Relaxed structures from a DFT study of the etch step (*Si)2(*SiCl)Si• + SF4(g) → (*Si)2(*SiCl)SiF + SF3(g) (the dangling bond taking F from SF4) on Si(100)-(2×1), with one Cl on each dimer atom

They can include metastable forms and reference structures, such as a clean host or a free molecule. Learned potentials proposed many of the starting structures, and made any amorphous part.

A slab (7 Cl, 4 F, 16 H, 1 S and 56 Si atoms, net moment 1 μB), relaxed in r2SCAN+rVV10 with the first 32 atoms held:
84
Lattice="10.8715 0 0 0 10.8715 0 0 0 27.5" pbc="T T F"
H 0.805 0.805 6.004
H 6.24 0.804 6
H 1.913 1.913 6.004
H 7.35 1.914 6
H 3.523 3.523 6.004
H 8.958 3.522 6
H 4.63 4.63 6.004
H 10.068 4.632 6
H 0.804 6.24 6
H 6.241 6.241 6.004
H 1.914 7.35 6
H 7.348 7.348 6.004
H 3.522 8.958 6
H 8.959 8.959 6.004
H 4.632 10.068 6
H 10.066 10.066 6.004
Si 0 0 6.927
Si 5.436 0 6.927
Si 2.718 2.718 6.927
Si 8.154 2.718 6.927
Si 0 5.436 6.927
Si 5.436 5.436 6.927
Si 2.718 8.154 6.927
Si 8.154 8.154 6.927
Si 4.077 1.359 8.286
Si 9.513 1.359 8.286
Si 1.359 4.077 8.286
Si 6.795 4.077 8.286
Si 4.077 6.795 8.286
Si 9.513 6.795 8.286
Si 1.359 9.513 8.286
Si 6.795 9.513 8.286
Si 8.134 0.02 9.645
Si 5.458 2.698 9.642
Si 10.849 2.742 9.645
Si 8.174 5.417 9.639
Si 2.695 5.459 9.644
Si 0.021 8.133 9.644
Si 5.415 8.174 9.648
Si 2.739 10.845 9.634
Si 1.356 1.344 10.91
Si 4.077 4.078 10.923
Si 6.803 6.796 10.928
Si 9.511 9.508 10.929
Si 6.796 1.362 11.074
Si 9.514 4.094 11.076
Si 1.356 6.795 11.08
Si 4.066 9.511 11.075
Si 2.718 2.7 12.223
Si 5.436 5.437 12.249
Si 0.002 10.868 12.247
Si 8.166 8.143 12.261
Si 5.428 -0.001 12.459
Si 8.153 2.735 12.462
Si 10.867 5.452 12.488
Si 2.702 8.16 12.483
Si 9.581 1.317 13.704
Si 4.012 1.421 13.715
Si 1.421 3.994 13.688
Si 6.735 4.15 13.731
Si 4.152 6.755 13.723
Si 6.846 9.449 13.704
Si 9.462 6.877 13.778
Si 1.275 9.575 13.752
Si 3.247 4.897 14.826
Si 2.223 0.498 14.935
Si 0.515 2.208 14.931
Si 4.948 3.204 14.941
Si 8.612 10.422 14.901
Si 7.656 5.939 14.957
Si 5.953 7.658 14.951
Si 10.318 8.723 14.989
F 0.731 5.779 16.029
Cl 8.057 0.115 16.801
F 2.512 6.981 16.801
Cl 2.739 0.002 16.865
Cl 0.045 2.68 16.884
Cl 5.414 2.71 16.879
Cl 8.132 5.431 16.89
Cl 5.492 8.159 16.89
S 2.132 5.451 16.973
Cl 10.638 8.496 17.003
F 3.471 5.252 17.903
F 1.262 5.766 18.293

A slab (7 Cl, 4 F, 16 H, 1 S and 56 Si atoms, net moment 1 μB), relaxed in r2SCAN+rVV10 with the first 32 atoms held:
84
Lattice="10.8715 0 0 0 10.8715 0 0 0 27.5" pbc="T T F"
H 0.805 0.805 6.004
H 6.24 0.804 6
H 1.913 1.913 6.004
H 7.35 1.914 6
H 3.523 3.523 6.004
H 8.958 3.522 6
H 4.63 4.63 6.004
H 10.068 4.632 6
H 0.804 6.24 6
H 6.241 6.241 6.004
H 1.914 7.35 6
H 7.348 7.348 6.004
H 3.522 8.958 6
H 8.959 8.959 6.004
H 4.632 10.068 6
H 10.066 10.066 6.004
Si 0 0 6.927
Si 5.436 0 6.927
Si 2.718 2.718 6.927
Si 8.154 2.718 6.927
Si 0 5.436 6.927
Si 5.436 5.436 6.927
Si 2.718 8.154 6.927
Si 8.154 8.154 6.927
Si 4.077 1.359 8.286
Si 9.513 1.359 8.286
Si 1.359 4.077 8.286
Si 6.795 4.077 8.286
Si 4.077 6.795 8.286
Si 9.513 6.795 8.286
Si 1.359 9.513 8.286
Si 6.795 9.513 8.286
Si 8.132 0.022 9.643
Si 5.452 2.702 9.644
Si 10.852 2.737 9.644
Si 8.176 5.414 9.639
Si 2.696 5.458 9.646
Si 0.026 8.129 9.641
Si 5.412 8.175 9.642
Si 2.74 10.848 9.641
Si 1.36 1.353 10.924
Si 4.075 4.083 10.934
Si 6.798 6.795 10.917
Si 9.52 9.511 10.916
Si 6.789 1.362 11.072
Si 9.516 4.081 11.072
Si 1.361 6.797 11.083
Si 4.068 9.506 11.077
Si 8.161 8.152 12.232
Si 0.008 10.858 12.246
Si 2.715 2.714 12.25
Si 5.437 5.45 12.252
Si 8.152 2.725 12.459
Si 10.868 5.443 12.477
Si 2.71 8.156 12.494
Si 5.425 10.87 12.461
Si 9.575 1.296 13.694
Si 3.998 1.407 13.728
Si 1.408 4.004 13.729
Si 6.736 4.147 13.718
Si 4.152 6.748 13.746
Si 9.441 6.865 13.73
Si 6.858 9.449 13.692
Si 1.283 9.573 13.76
Si 0.476 2.211 14.94
Si 4.965 3.18 14.931
Si 3.265 4.885 14.857
Si 7.645 5.942 14.944
Si 5.96 7.677 14.948
Si 8.634 10.392 14.911
Si 2.2 0.507 14.965
Si 10.327 8.673 14.955
F 2.664 7.168 16.625
Cl 8.145 0.054 16.835
Cl 5.501 2.663 16.842
Cl 10.74 2.716 16.837
Cl 2.687 0.022 16.9
Cl 8.123 5.44 16.881
Cl 10.663 8.22 16.931
Cl 5.604 8.309 16.867
S 2.596 5.556 17.101
F 2.604 3.99 17.638
F 4.111 5.675 17.555
F 2.078 6.038 18.552

A molecule (3 F and 1 S atoms, net moment 1 μB), relaxed in r2SCAN+rVV10:
4
pbc="F F F"
S -0.298 -0.225 0.233
F 1.035 0.319 -0.413
F -0.538 -1.116 -1.16
F -0.199 1.023 1.34
